Relaxed structures from a DFT study of vanadium on Zr's site in free-standing monolayer 1T-ZrS2

They can include metastable forms and reference structures, such as a clean host or a free molecule. Learned potentials proposed many of the starting structures, and made any amorphous part.

A slab (S72VZr35, charge +1, net moment 2 μB), relaxed in r2SCAN+rVV10:
108
Lattice="22.0701 0 0 -11.035 19.1132 0 0 0 19" pbc="T T F"
S 5.536 1.098 7.844
S 1.637 1.123 7.93
S -7.387 16.836 7.917
S -3.645 16.991 7.944
S 9.183 1.069 8.009
S -0.077 4.306 8.009
S 3.657 4.288 7.99
S 7.333 4.26 8.025
S -1.859 7.448 8.041
S 1.836 7.464 8.036
S -3.685 10.594 8.025
S 0.025 10.631 8.031
S -5.526 13.729 7.997
S -1.808 13.8 7.994
S 0.037 16.998 8.022
S 12.88 1.071 8.057
S 16.574 1.068 8.116
S 20.172 1.131 8.067
S 11.018 4.259 8.06
S 14.692 4.26 8.079
S 18.346 4.277 8.051
S 9.186 7.45 8.095
S 12.852 7.435 8.105
S 16.525 7.426 8.059
S 5.519 7.467 8.069
S 14.691 10.564 8.065
S 3.706 10.651 8.081
S 7.385 10.669 8.134
S 12.845 13.678 8.06
S 1.886 13.823 8.061
S 5.58 13.851 8.142
S 3.745 17 8.095
S 11.022 10.629 8.159
S 9.248 13.961 8.302
S 7.529 16.973 8.274
S 11.295 17.315 8.659
Zr 3.666 0.044 9.04
Zr -5.455 15.928 9.327
Zr 1.774 3.153 9.355
Zr 5.466 3.205 9.42
Zr -3.634 12.737 9.417
Zr -1.813 15.927 9.425
Zr -3.688 19.11 9.422
Zr 11.041 0.01 9.465
Zr 14.738 0.028 9.523
V -0.249 0.433 9.5
Zr 9.162 3.177 9.466
Zr 12.85 3.184 9.501
Zr 16.524 3.189 9.525
Zr -1.909 3.306 9.499
Zr 11.013 6.349 9.532
Zr -3.698 6.405 9.499
Zr 0.011 6.398 9.474
Zr 3.642 6.364 9.475
Zr 7.333 6.37 9.497
Zr 14.692 6.356 9.541
Zr -5.493 9.515 9.498
Zr -1.815 9.568 9.456
Zr 1.853 9.577 9.497
Zr 5.506 9.557 9.533
Zr -7.274 12.599 9.497
Zr 0.03 12.75 9.465
Zr 3.703 12.767 9.533
Zr -9.008 15.603 9.499
Zr 1.852 15.948 9.501
Zr 18.452 0.04 9.646
Zr 9.183 9.533 9.572
Zr 12.857 9.516 9.579
Zr 7.365 12.749 9.578
Zr 5.527 15.982 9.58
Zr 11.004 12.688 9.669
Zr 9.165 15.961 9.96
S -9.609 17.988 10.342
S 3.606 1.966 10.726
S -5.679 18.083 10.697
S -3.681 14.882 10.837
S 7.286 2.093 10.857
S 10.994 2.116 10.917
S -0.031 2.21 10.933
S 1.824 5.295 10.882
S 5.475 5.257 10.904
S 9.156 5.279 10.937
S -1.842 5.365 10.948
S -3.659 8.516 10.938
S -0.001 8.52 10.919
S 3.668 8.494 10.941
S -5.459 11.672 10.931
S -1.83 11.7 10.892
S 1.837 11.701 10.937
S -7.232 14.827 10.936
S -0.01 14.883 10.902
S -1.896 18.052 10.865
S 1.809 18.067 10.929
S 14.687 2.142 10.962
S 18.379 2.22 10.991
S 12.851 5.295 10.966
S 16.55 5.335 10.956
S 7.331 8.467 10.976
S 11.023 8.466 11.003
S 14.738 8.489 10.971
S 5.518 11.694 10.99
S 12.944 11.651 10.999
S 3.679 14.892 10.974
S 5.492 18.09 11.009
S 9.179 11.652 11.054
S 11.184 14.815 11.081
S 9.243 18.257 11.071
S 7.316 14.868 11.156

A slab (S72VZr35, charge +2, net moment 1 μB), relaxed in HSE06:
108
Lattice="22.0655 0 0 -11.0328 19.1093 0 0 0 19" pbc="T T F"
S 3.722 4.229 7.858
S -0.136 4.276 7.918
S 1.862 7.451 7.934
S 1.776 0.809 7.988
S 5.551 1.028 8.011
S 5.524 7.413 8.016
S -1.909 7.456 7.982
S -3.71 10.626 8.017
S 0.011 10.645 7.98
S 3.709 10.638 8.017
S -5.525 13.787 8.047
S -1.821 13.823 8.026
S -7.364 16.888 8.046
S 9.223 1.05 8.096
S 7.358 4.218 8.053
S 11.043 4.23 8.12
S 18.263 4.282 8.053
S 9.198 7.413 8.083
S 12.86 7.416 8.122
S 16.484 7.443 8.064
S 7.372 10.616 8.067
S 11.031 10.603 8.102
S 14.68 10.609 8.065
S 1.876 13.835 8.054
S 5.562 13.846 8.096
S 9.21 13.84 8.146
S 12.857 13.792 8.08
S -3.653 16.981 8.05
S 0.04 17.002 8.091
S 3.743 17.023 8.144
S 11.025 16.97 8.086
S 12.929 1.063 8.152
S 14.713 4.229 8.171
S 16.71 1.018 8.303
S 7.434 17.113 8.287
S 20.661 1.109 8.628
Zr 1.881 3.169 9.063
Zr 0.027 6.427 9.302
Zr 5.521 3.145 9.449
Zr 3.672 6.366 9.41
Zr -1.824 9.593 9.393
Zr 1.845 9.577 9.402
Zr -3.654 12.751 9.441
Zr 0.018 12.755 9.446
Zr -7.347 19.076 9.362
Zr 9.189 3.171 9.522
Zr -2.026 3.511 9.475
Zr 7.339 6.346 9.481
Zr 11.008 6.361 9.546
Zr -3.76 6.512 9.48
Zr 5.518 9.54 9.464
Zr 9.186 9.526 9.52
Zr -5.537 9.591 9.489
Zr -7.328 12.692 9.494
Zr 3.688 12.735 9.482
Zr 7.368 12.703 9.519
Zr 11.023 12.704 9.55
Zr -5.466 15.92 9.469
Zr -1.808 15.921 9.493
Zr 1.861 15.927 9.528
V 11.273 18.643 9.452
Zr -3.671 19.086 9.502
Zr 0.003 19.102 9.547
Zr 14.711 0.007 9.591
Zr 12.848 3.19 9.587
Zr 14.669 6.377 9.583
Zr 12.849 9.541 9.55
Zr -9.089 15.785 9.566
Zr 5.531 15.903 9.557
Zr 16.487 3.19 9.664
Zr 9.176 15.874 9.708
Zr 7.344 19.065 9.927
S -0.276 1.761 10.319
S 3.51 2.136 10.729
S 1.783 5.151 10.682
S 3.642 8.443 10.847
S 0.009 8.476 10.806
S 7.294 2.112 10.919
S 5.447 5.27 10.86
S 9.151 5.295 10.948
S -1.811 5.428 10.905
S -3.655 8.548 10.906
S 7.321 8.466 10.918
S 5.508 11.646 10.917
S -5.492 11.691 10.921
S -1.82 11.672 10.865
S 1.843 11.656 10.876
S -3.657 14.846 10.907
S 0.015 14.842 10.923
S -9.193 18.043 10.913
S -5.54 18.04 10.888
S -1.84 18.03 10.946
S 11.004 2.113 10.985
S 18.438 2.263 11.047
S 12.848 5.316 11.006
S 16.568 5.38 10.985
S 11.012 8.486 10.973
S 14.723 8.522 10.963
S 9.186 11.651 10.965
S 12.897 11.672 10.956
S -7.301 14.843 10.969
S 3.696 14.843 10.956
S 7.347 14.817 11.029
S 11.104 14.815 11
S 1.856 18.033 10.989
S 9.467 17.998 11.003
S 14.69 2.122 11.052
S 5.511 18.006 11.142

A slab (S72VZr35, charge +2, net moment 1 μB), relaxed in HSE06:
108
Lattice="22.0655 0 0 -11.0328 19.1093 0 0 0 19" pbc="T T F"
S 3.684 10.614 7.921
S 1.526 0.296 8.034
S -1.889 7.414 8.02
S 1.82 7.408 7.962
S 5.542 7.413 7.953
S 9.205 7.426 8.031
S -3.706 10.622 8.049
S -0.039 10.623 7.961
S 7.384 10.605 7.954
S -1.872 13.821 8.04
S 1.814 13.833 7.963
S 5.527 13.83 7.965
S 3.668 17.039 8.024
S 11.535 17.635 8.036
S 9.175 1.052 8.076
S 12.884 1.064 8.095
S 16.591 1.056 8.122
S 0.06 4.179 8.137
S 3.581 4.181 8.096
S 7.329 4.212 8.054
S 11.033 4.232 8.071
S 14.732 4.234 8.106
S 18.414 4.212 8.12
S 12.883 7.438 8.07
S 16.552 7.419 8.092
S 14.708 10.638 8.075
S 11.05 10.657 8.055
S -5.518 13.828 8.117
S 9.202 13.919 8.098
S -3.701 16.974 8.118
S -0.018 17.008 8.052
S 7.443 16.968 8.14
S 5.41 0.994 8.151
S 12.877 13.928 8.153
S -7.29 16.947 8.236
S 20.338 0.998 8.261
Zr 1.826 9.572 9.337
Zr 3.656 12.742 9.339
Zr -0.064 6.441 9.4
Zr 3.73 6.437 9.359
Zr -1.856 9.581 9.443
Zr 5.511 9.558 9.378
Zr -0.002 12.741 9.401
Zr 7.323 12.66 9.361
Zr 1.808 15.926 9.447
Zr 5.422 15.945 9.403
Zr 7.383 0.001 9.506
Zr 11.043 0.006 9.516
Zr 14.712 0.019 9.55
Zr 5.507 3.168 9.498
Zr 9.187 3.185 9.502
Zr 12.866 3.19 9.521
Zr 7.373 6.358 9.463
Zr 11.038 6.367 9.476
Zr 14.703 6.373 9.519
Zr 18.373 6.358 9.546
Zr 9.213 9.545 9.463
Zr 16.55 9.543 9.514
Zr 12.868 9.56 9.503
Zr -7.342 12.715 9.506
Zr -3.67 12.732 9.503
Zr 11.043 12.756 9.5
Zr -1.828 15.921 9.505
Zr 18.402 0.018 9.554
Zr 16.548 3.187 9.555
Zr 20.22 3.164 9.554
Zr -5.458 15.891 9.623
Zr 1.839 3.462 9.743
Zr 8.955 15.784 9.745
Zr -9.079 15.932 9.734
Zr -7.305 19.006 9.731
V 21.994 0.041 9.804
S 0.029 8.511 10.836
S 3.67 8.512 10.802
S 7.324 8.511 10.846
S 1.857 11.667 10.797
S 5.497 11.674 10.803
S 3.676 14.829 10.839
S 0.091 2.033 10.927
S 3.618 2.121 10.938
S 7.331 2.13 10.934
S 11.017 2.126 10.941
S -1.799 5.333 10.932
S 5.485 5.34 10.863
S 9.176 5.319 10.91
S 12.855 5.318 10.939
S -3.655 8.511 10.924
S 11.014 8.503 10.911
S 14.701 8.505 10.94
S -5.515 11.679 10.942
S -1.797 11.664 10.887
S 9.151 11.689 10.864
S 12.854 11.695 10.935
S 0.033 14.833 10.889
S 11.005 14.916 10.941
S -1.84 18.047 10.944
S 1.834 18.019 10.928
S 5.517 18.002 10.935
S 9.32 18.017 10.928
S 14.708 2.122 10.972
S 18.406 2.113 11.005
S 16.55 5.312 10.97
S 1.849 5.476 10.987
S -3.602 14.818 10.988
S 7.216 14.77 10.99
S -7.31 14.832 11.061
S -5.468 18.025 11.06
S -9.285 18.1 11.079

A slab (S72VZr35, charge +1), relaxed in HSE06:
108
Lattice="22.0655 0 0 -11.0328 19.1093 0 0 0 19" pbc="T T F"
S 5.524 1.082 8.042
S 16.536 1.081 8.036
S 0.007 4.24 8.016
S 3.698 4.238 8.044
S 18.363 4.246 8.034
S 9.212 13.79 8.048
S 12.855 13.787 8.046
S -7.363 16.989 8.031
S 7.365 16.983 8.023
S 1.654 0.944 8.137
S 20.4 0.958 8.115
S 9.185 1.065 8.107
S 12.877 1.065 8.105
S 7.357 4.246 8.109
S 14.705 4.249 8.104
S 11.031 4.251 8.121
S -1.84 7.423 8.086
S 1.84 7.422 8.086
S 5.516 7.423 8.103
S 9.198 7.43 8.12
S 12.867 7.431 8.121
S 16.548 7.426 8.102
S -3.681 10.616 8.097
S 0 10.616 8.093
S 3.681 10.615 8.095
S 7.363 10.622 8.105
S 11.033 10.617 8.111
S 14.702 10.624 8.107
S -5.526 13.805 8.093
S -1.84 13.803 8.096
S 1.839 13.803 8.095
S 5.526 13.806 8.089
S -3.685 16.993 8.093
S 0 16.989 8.099
S 3.684 16.992 8.09
S 11.039 17.209 8.143
Zr 20.191 3.152 9.347
Zr 3.687 0.048 9.365
Zr 18.394 0.049 9.351
Zr 1.869 3.157 9.368
Zr 9.23 15.907 9.376
Zr 12.835 15.894 9.372
Zr 11.036 0.001 9.524
Zr 5.527 3.195 9.54
Zr 9.196 3.185 9.548
Zr 12.869 3.184 9.545
Zr 16.536 3.193 9.528
Zr -0.002 6.343 9.514
Zr -3.662 6.374 9.526
Zr 3.662 6.376 9.525
Zr 7.356 6.373 9.544
Zr 14.711 6.373 9.543
Zr -5.515 9.552 9.522
Zr -1.834 9.551 9.519
Zr 1.834 9.55 9.518
Zr 5.516 9.554 9.521
Zr 9.192 9.552 9.546
Zr 12.873 9.553 9.548
Zr -7.339 12.744 9.536
Zr -3.677 12.745 9.522
Zr 0.001 12.739 9.535
Zr 3.678 12.746 9.52
Zr 7.341 12.748 9.529
Zr 11.03 12.724 9.545
Zr -5.535 15.937 9.52
Zr -1.843 15.921 9.523
Zr 1.844 15.922 9.523
Zr 5.536 15.94 9.518
Zr -3.672 19.095 9.536
Zr 3.68 19.095 9.532
Zr 11.034 6.369 9.565
V -11.009 19.087 9.802
S -0.003 1.962 10.839
S 9.333 18.133 10.848
S 3.633 2.094 10.884
S 18.436 2.096 10.871
S -1.827 5.219 10.897
S 1.824 5.22 10.904
S 0.001 8.466 10.943
S -7.423 14.919 10.912
S -3.699 14.875 10.949
S 3.7 14.875 10.947
S 7.423 14.919 10.91
S 11.035 14.917 10.889
S -9.331 18.129 10.869
S -5.598 18.081 10.91
S 5.6 18.083 10.902
S 7.334 2.114 10.963
S 11.034 2.115 10.973
S 14.733 2.116 10.958
S 5.496 5.297 10.96
S 9.185 5.305 10.983
S 12.88 5.304 10.982
S 16.569 5.293 10.956
S -3.672 8.479 10.955
S 3.672 8.479 10.954
S 7.347 8.497 10.971
S 11.032 8.502 10.984
S 14.719 8.496 10.971
S -5.524 11.689 10.96
S -1.844 11.674 10.955
S 1.845 11.674 10.954
S 5.525 11.689 10.956
S 9.193 11.701 10.964
S 12.871 11.7 10.965
S 0.001 14.869 10.956
S -1.852 18.049 10.961
S 1.853 18.05 10.959

A slab (S72VZr35, charge +1, net moment 2 μB), relaxed in HSE06:
108
Lattice="22.0655 0 0 -11.0328 19.1093 0 0 0 19" pbc="T T F"
S 1.653 1.13 7.95
S 5.537 1.098 7.862
S -7.383 16.834 7.94
S 9.179 1.067 8.024
S -0.072 4.305 8.022
S 3.66 4.289 8.004
S 7.333 4.257 8.037
S 1.836 7.463 8.046
S -3.682 10.592 8.037
S 0.023 10.629 8.042
S -5.522 13.729 8.012
S -1.808 13.799 8.009
S -3.644 16.988 7.963
S 0.033 16.995 8.036
S 12.873 1.071 8.068
S 16.564 1.067 8.124
S 20.159 1.137 8.079
S 11.015 4.256 8.07
S 14.688 4.259 8.087
S 18.34 4.28 8.061
S -1.857 7.447 8.052
S 9.185 7.445 8.1
S 12.851 7.431 8.111
S 16.522 7.425 8.068
S 5.518 7.464 8.076
S 3.703 10.648 8.086
S 14.691 10.56 8.073
S 7.382 10.663 8.133
S 12.85 13.67 8.066
S 1.881 13.821 8.069
S 5.574 13.847 8.141
S 3.737 16.998 8.101
S 11.022 10.623 8.16
S 9.244 13.954 8.298
S 7.519 16.967 8.271
S 11.312 17.307 8.66
Zr 3.672 0.05 9.056
Zr -5.45 15.925 9.342
Zr 1.78 3.161 9.368
Zr 5.469 3.208 9.428
Zr -3.634 12.733 9.423
Zr -1.811 15.922 9.436
Zr -3.684 19.106 9.435
Zr 11.037 0.011 9.473
Zr 14.729 0.029 9.526
V -0.241 0.422 9.505
Zr 9.162 3.178 9.473
Zr 12.848 3.184 9.505
Zr 16.52 3.192 9.526
Zr -1.905 3.3 9.502
Zr 11.012 6.348 9.531
Zr -3.695 6.399 9.502
Zr 0.008 6.398 9.478
Zr 3.643 6.368 9.478
Zr 7.333 6.37 9.498
Zr 14.69 6.356 9.54
Zr -5.49 9.508 9.501
Zr -1.817 9.565 9.462
Zr 1.851 9.575 9.498
Zr 5.505 9.557 9.529
Zr -7.268 12.588 9.502
Zr 0.029 12.746 9.471
Zr 3.7 12.764 9.529
Zr -8.998 15.585 9.505
Zr 1.85 15.944 9.503
Zr 18.436 0.04 9.637
Zr 9.182 9.53 9.566
Zr 12.855 9.513 9.578
Zr 7.361 12.744 9.566
Zr 5.52 15.977 9.574
Zr 11 12.681 9.659
Zr 9.154 15.955 9.943
S -9.608 17.967 10.347
S 3.615 1.971 10.73
S -5.674 18.081 10.703
S -3.679 14.876 10.841
S 7.287 2.096 10.86
S 10.992 2.116 10.916
S -0.031 2.222 10.929
S 1.827 5.299 10.881
S 5.477 5.262 10.901
S 9.155 5.281 10.933
S -1.844 5.367 10.943
S -3.659 8.514 10.935
S 0.001 8.519 10.916
S 3.669 8.496 10.934
S -5.457 11.666 10.93
S -1.829 11.697 10.891
S 1.84 11.698 10.932
S -7.228 14.816 10.939
S -0.008 14.878 10.902
S -1.893 18.048 10.869
S 1.809 18.062 10.926
S 14.684 2.142 10.957
S 18.373 2.215 10.982
S 12.848 5.295 10.961
S 16.545 5.332 10.952
S 7.331 8.468 10.966
S 11.019 8.465 10.993
S 14.733 8.485 10.965
S 9.175 11.65 11.038
S 12.937 11.646 10.99
S 5.519 11.693 10.977
S 3.679 14.887 10.965
S 5.487 18.083 10.999
S 11.176 14.81 11.063
S 7.314 14.863 11.138
S 9.227 18.242 11.055

A slab (S72VZr35, net moment 1 μB), relaxed in HSE06:
108
Lattice="22.0655 0 0 -11.0328 19.1093 0 0 0 19" pbc="T T F"
S 0.001 4.236 8.035
S 3.666 4.228 8.041
S 18.398 4.229 8.039
S 1.737 0.98 8.092
S 5.494 1.046 8.062
S 16.571 1.047 8.058
S 20.332 0.982 8.092
S 9.187 1.055 8.066
S 12.877 1.055 8.065
S 7.351 4.244 8.054
S 11.032 4.246 8.057
S 14.714 4.244 8.054
S -1.835 7.424 8.066
S 1.835 7.423 8.066
S 5.507 7.43 8.063
S 9.192 7.439 8.061
S 12.873 7.439 8.062
S 16.558 7.431 8.064
S -3.677 10.62 8.075
S 0 10.614 8.073
S 3.677 10.619 8.073
S 7.356 10.632 8.07
S 11.033 10.634 8.069
S 14.71 10.633 8.072
S -5.522 13.813 8.085
S -1.842 13.801 8.08
S 1.84 13.801 8.078
S 5.522 13.813 8.081
S 9.203 13.855 8.09
S 12.864 13.854 8.092
S -7.378 16.983 8.09
S -3.689 16.982 8.08
S -0.001 16.981 8.075
S 3.688 16.982 8.077
S 7.378 16.982 8.084
S 11.036 17.145 8.16
Zr 1.826 3.131 9.44
Zr 20.239 3.132 9.437
Zr 3.635 0.001 9.503
Zr 7.341 0 9.502
Zr 11.033 0 9.499
Zr 14.724 0 9.497
Zr 18.43 -0.001 9.496
Zr 5.507 3.175 9.477
Zr 9.191 3.184 9.489
Zr 12.875 3.184 9.487
Zr 16.559 3.175 9.476
Zr 0 6.343 9.502
Zr -3.667 6.355 9.494
Zr 3.666 6.354 9.495
Zr 7.35 6.369 9.487
Zr 11.033 6.372 9.488
Zr 14.715 6.368 9.487
Zr -1.838 9.546 9.502
Zr 1.837 9.546 9.501
Zr -5.516 9.555 9.5
Zr 5.516 9.554 9.499
Zr 9.195 9.564 9.497
Zr 12.87 9.563 9.498
Zr -3.683 12.741 9.513
Zr 0 12.737 9.51
Zr 3.683 12.741 9.51
Zr 7.366 12.754 9.503
Zr 11.033 12.766 9.497
Zr 14.7 12.754 9.506
Zr -5.527 15.935 9.524
Zr -1.842 15.925 9.511
Zr 1.841 15.926 9.509
Zr 5.525 15.935 9.52
V -11.033 19.107 9.497
Zr -9.205 15.977 9.565
Zr 9.204 15.978 9.563
S -0.002 1.964 10.839
S 3.655 2.127 10.915
S 7.344 2.128 10.921
S 11.033 2.128 10.923
S 14.721 2.127 10.919
S 18.41 2.126 10.91
S -1.831 5.256 10.908
S 1.83 5.256 10.909
S 5.51 5.296 10.916
S 9.192 5.309 10.919
S 12.874 5.308 10.919
S 16.555 5.296 10.915
S -3.677 8.477 10.928
S 0 8.476 10.93
S 3.677 8.478 10.927
S 7.355 8.491 10.925
S 11.032 8.495 10.926
S 14.71 8.49 10.926
S -5.525 11.679 10.937
S -1.84 11.671 10.938
S 1.841 11.671 10.937
S 5.525 11.68 10.934
S 9.197 11.687 10.932
S 12.867 11.686 10.933
S -3.681 14.865 10.946
S 0.001 14.863 10.941
S 3.682 14.866 10.943
S -9.3 18.129 10.907
S -5.538 18.063 10.941
S -1.844 18.054 10.934
S 1.845 18.054 10.931
S 5.538 18.063 10.936
S 9.296 18.13 10.906
S -7.365 14.88 10.961
S 7.365 14.881 10.958
S 11.032 14.873 10.965

A slab (S72VZr35, net moment 3 μB), relaxed in HSE06:
108
Lattice="22.0655 0 0 -11.0328 19.1093 0 0 0 19" pbc="T T F"
S 7.352 4.246 8.044
S 11.033 4.242 8.044
S 14.714 4.246 8.044
S 9.19 7.433 8.042
S 12.876 7.434 8.043
S 11.034 10.62 8.038
S 1.781 1.03 8.09
S 5.504 1.05 8.061
S 16.563 1.05 8.061
S 20.284 1.031 8.09
S 9.191 1.051 8.063
S 12.875 1.051 8.062
S 0 4.25 8.077
S 3.659 4.244 8.062
S 18.407 4.245 8.063
S -1.826 7.431 8.09
S 1.826 7.431 8.089
S 5.504 7.434 8.063
S 16.562 7.435 8.065
S -3.668 10.621 8.085
S 0 10.617 8.095
S 3.668 10.621 8.082
S 7.346 10.624 8.057
S 14.721 10.625 8.06
S -5.509 13.813 8.084
S -1.837 13.802 8.094
S 1.837 13.801 8.092
S 5.509 13.814 8.081
S 9.189 13.822 8.054
S 12.878 13.823 8.056
S -7.353 16.987 8.074
S -3.683 16.977 8.086
S 0 16.978 8.083
S 3.683 16.977 8.084
S 7.354 16.988 8.072
S 11.033 17.058 8.091
V 0.001 -0.001 9.497
Zr 3.597 0 9.503
Zr 7.327 0 9.502
Zr 11.033 0 9.501
Zr 14.739 0 9.5
Zr 18.467 0 9.502
Zr -1.799 3.116 9.504
Zr 1.799 3.117 9.505
Zr 5.494 3.172 9.466
Zr 9.187 3.18 9.478
Zr 12.879 3.179 9.477
Zr 16.571 3.173 9.466
Zr -3.664 6.345 9.506
Zr 0 6.344 9.544
Zr 3.664 6.346 9.504
Zr 7.347 6.366 9.477
Zr 11.033 6.37 9.469
Zr 14.718 6.367 9.477
Zr -1.84 9.546 9.528
Zr 1.84 9.546 9.527
Zr -5.516 9.554 9.502
Zr 5.516 9.555 9.499
Zr 9.193 9.563 9.471
Zr 12.873 9.564 9.473
Zr -3.686 12.743 9.525
Zr 0 12.739 9.531
Zr 3.686 12.743 9.522
Zr -7.369 12.764 9.496
Zr 7.369 12.763 9.492
Zr 11.032 12.766 9.458
Zr -5.539 15.938 9.538
Zr -1.846 15.93 9.525
Zr 1.845 15.93 9.524
Zr 5.537 15.937 9.535
Zr -9.233 15.992 9.501
Zr 9.231 15.994 9.501
S 0 2.052 10.913
S 3.679 2.122 10.931
S 7.35 2.132 10.918
S 11.033 2.132 10.919
S 14.716 2.132 10.917
S 18.386 2.122 10.931
S -1.845 5.288 10.946
S 1.845 5.289 10.946
S 5.523 5.297 10.918
S 9.195 5.308 10.907
S 12.869 5.308 10.908
S 16.542 5.297 10.919
S -3.687 8.484 10.942
S 3.687 8.484 10.94
S 7.365 8.489 10.916
S 11.032 8.492 10.904
S 14.7 8.488 10.918
S -5.53 11.675 10.938
S 5.53 11.675 10.935
S 9.205 11.678 10.91
S 12.859 11.678 10.911
S -7.374 14.865 10.941
S 7.373 14.864 10.938
S 11.032 14.858 10.926
S -9.254 18.08 10.913
S -5.53 18.06 10.942
S -1.842 18.058 10.94
S 1.842 18.058 10.939
S 5.528 18.059 10.941
S 9.252 18.079 10.913
S 0 8.49 10.962
S -1.843 11.676 10.958
S 1.843 11.676 10.957
S -3.68 14.863 10.959
S 0 14.866 10.957
S 3.68 14.863 10.956

A slab (S72VZr35, charge -1, net moment 2 μB), relaxed in r2SCAN+rVV10:
108
Lattice="22.0701 0 0 -11.035 19.1132 0 0 0 19" pbc="T T F"
S 7.353 4.245 8.033
S 11.035 4.242 8.032
S 14.718 4.245 8.032
S 9.191 7.436 8.032
S 12.879 7.436 8.032
S 11.036 10.624 8.032
S 1.772 1.023 8.082
S 5.501 1.046 8.053
S 9.192 1.048 8.054
S 12.879 1.048 8.054
S 16.569 1.046 8.052
S 20.298 1.024 8.081
S 0.001 4.248 8.067
S 3.658 4.241 8.051
S 18.413 4.242 8.052
S -1.826 7.433 8.081
S 1.826 7.433 8.08
S 5.504 7.436 8.053
S 16.567 7.436 8.054
S -3.668 10.624 8.078
S 0 10.62 8.09
S 3.669 10.624 8.077
S 7.348 10.629 8.053
S 14.724 10.63 8.054
S -5.511 13.816 8.081
S -1.838 13.803 8.091
S 1.838 13.803 8.09
S 5.512 13.816 8.079
S 9.191 13.826 8.051
S 12.88 13.827 8.053
S -7.357 16.989 8.069
S -3.685 16.978 8.081
S 0 16.978 8.078
S 3.686 16.979 8.08
S 7.358 16.99 8.067
S 11.036 17.068 8.083
V 0.001 -0.001 9.5
Zr 3.593 -0.001 9.502
Zr 7.327 0 9.501
Zr 11.035 0 9.5
Zr 14.744 0.001 9.501
Zr 18.475 0.002 9.501
Zr -1.797 3.113 9.5
Zr 1.797 3.114 9.499
Zr 5.493 3.17 9.46
Zr 9.188 3.18 9.472
Zr 12.882 3.18 9.473
Zr 16.576 3.174 9.459
Zr -3.662 6.345 9.5
Zr 0.001 6.344 9.541
Zr 3.665 6.346 9.499
Zr 7.348 6.366 9.472
Zr 11.036 6.371 9.464
Zr 14.723 6.368 9.472
Zr -1.84 9.547 9.528
Zr 1.841 9.547 9.526
Zr -5.517 9.557 9.5
Zr 5.518 9.557 9.499
Zr 9.195 9.565 9.472
Zr 12.876 9.567 9.472
Zr -3.687 12.746 9.528
Zr 0 12.742 9.535
Zr 3.688 12.746 9.526
Zr -7.372 12.768 9.501
Zr 7.372 12.767 9.498
Zr 11.034 12.769 9.46
Zr -5.541 15.942 9.541
Zr -1.847 15.933 9.527
Zr 1.847 15.934 9.527
Zr 5.541 15.942 9.539
Zr -9.239 15.999 9.502
Zr 9.235 16.001 9.503
S 0.001 2.046 10.918
S 3.679 2.124 10.934
S 7.351 2.135 10.92
S 11.036 2.135 10.922
S 14.72 2.136 10.92
S 18.392 2.124 10.933
S -1.844 5.288 10.948
S 1.845 5.288 10.948
S 5.524 5.299 10.92
S 9.198 5.31 10.909
S 12.873 5.311 10.909
S 16.546 5.298 10.92
S -3.688 8.485 10.946
S 3.689 8.484 10.945
S 7.367 8.49 10.921
S 11.035 8.493 10.908
S 14.704 8.489 10.921
S -5.531 11.677 10.946
S 5.532 11.677 10.945
S 9.209 11.68 10.919
S 12.861 11.679 10.92
S -7.378 14.872 10.95
S 7.379 14.872 10.948
S 11.035 14.865 10.934
S -9.263 18.09 10.921
S -5.533 18.067 10.949
S -1.843 18.065 10.946
S 1.844 18.065 10.946
S 5.534 18.067 10.949
S 9.264 18.091 10.919
S 0.001 8.49 10.968
S -1.843 11.678 10.967
S 1.845 11.678 10.966
S -3.682 14.868 10.968
S 0.001 14.871 10.967
S 3.683 14.868 10.967
